Relaxed crystal structures

InCr3S6 (C2/m), relaxed in r2SCAN+rVV10:
{"group": "C2/m", "cell": {"a": 6.34, "b": 10.432, "c": 6.094, "beta": 111.27}, "sites": [["Cr", "2b", 0, 0.5, 0], ["In", "2c", 0, 0, 0.5], ["Cr", "4h", 0, 0.3352, 0.5], ["S", "4i", 0.2843, 0, 0.2528], ["S", "8j", 0.2251, 0.3309, 0.2579]]}

ScCrS3 (R3c), relaxed in r2SCAN+rVV10:
{"group": "R3c", "cell": {"a": 6.233, "c": 16.833}, "sites": [["Cr", "6a", 0, 0, 0], ["Sc", "6a", 0, 0, 0.3084], ["S", "18b", 0.0364, 0.3451, 0.0752]]}

BiCrS3 (R3c), relaxed in r2SCAN+rVV10:
{"group": "R3c", "cell": {"a": 6.641, "c": 16.349}, "sites": [["Cr", "6a", 0, 0, 0], ["Bi", "6a", 0, 0, 0.2859], ["S", "18b", 0.0834, 0.3469, 0.0731]]}

ScCr3Se4S2 (C2/m), relaxed in r2SCAN+rVV10:
{"group": "C2/m", "cell": {"a": 6.284, "b": 10.794, "c": 6.202, "beta": 107.67}, "sites": [["Cr", "2b", 0, 0.5, 0], ["Sc", "2c", 0, 0, 0.5], ["Cr", "4h", 0, 0.3396, 0.5], ["S", "4i", 0.2906, 0, 0.2689], ["Se", "8j", 0.2414, 0.3298, 0.2442]]}

NiCr2S4 (C2/m), relaxed in r2SCAN+rVV10:
{"group": "I2/m", "cell": {"a": 5.865, "b": 3.429, "c": 11.047, "beta": 91.4}, "sites": [["Ni", "2a", 0, 0, 0], ["Cr", "4i", 0.9794, 0, 0.262], ["S", "4i", 0.3441, 0, 0.3659], ["S", "4i", 0.3283, 0, 0.8807]]}

Sc2Cr2Se3S3 (R3), relaxed in r2SCAN+rVV10:
{"group": "R3", "cell": {"a": 6.376, "c": 17.333}, "sites": [["Cr", "3a", 0, 0, 0.006], ["Cr", "3a", 0, 0, 0.5001], ["Sc", "3a", 0, 0, 0.3201], ["Sc", "3a", 0, 0, 0.8058], ["S", "9b", 0.0362, 0.344, 0.0792], ["Se", "9b", 0.654, 0.9697, 0.5771]]}

Cr2SnS4 (P2/m), relaxed in r2SCAN:
{"group": "P2/m", "cell": {"a": 6.099, "b": 3.596, "c": 6.767, "beta": 106.76}, "sites": [["Cr", "1a", 0, 0, 0], ["Cr", "1e", 0.5, 0.5, 0], ["Sn", "1g", 0.5, 0, 0.5], ["S", "2m", 0.7294, 0, 0.1999], ["S", "2n", 0.2319, 0.5, 0.2034]]}

BiCr3S6 (C2/m), relaxed in r2SCAN+rVV10:
{"group": "C2/m", "cell": {"a": 6.097, "b": 10.556, "c": 6.704, "beta": 107.97}, "sites": [["Bi", "2b", 0, 0.5, 0], ["Cr", "2c", 0, 0, 0.5], ["Cr", "4h", 0, 0.3368, 0.5], ["S", "4i", 0.2643, 0, 0.2937], ["S", "8j", 0.2636, 0.3337, 0.296]]}

BiCr3S6 (C2/m), relaxed in r2SCAN:
{"group": "C2/m", "cell": {"a": 6.124, "b": 10.6, "c": 6.753, "beta": 107.93}, "sites": [["Bi", "2b", 0, 0.5, 0], ["Cr", "2c", 0, 0, 0.5], ["Cr", "4h", 0, 0.3367, 0.5], ["S", "4i", 0.2665, 0, 0.2955], ["S", "8j", 0.2634, 0.3345, 0.2979]]}
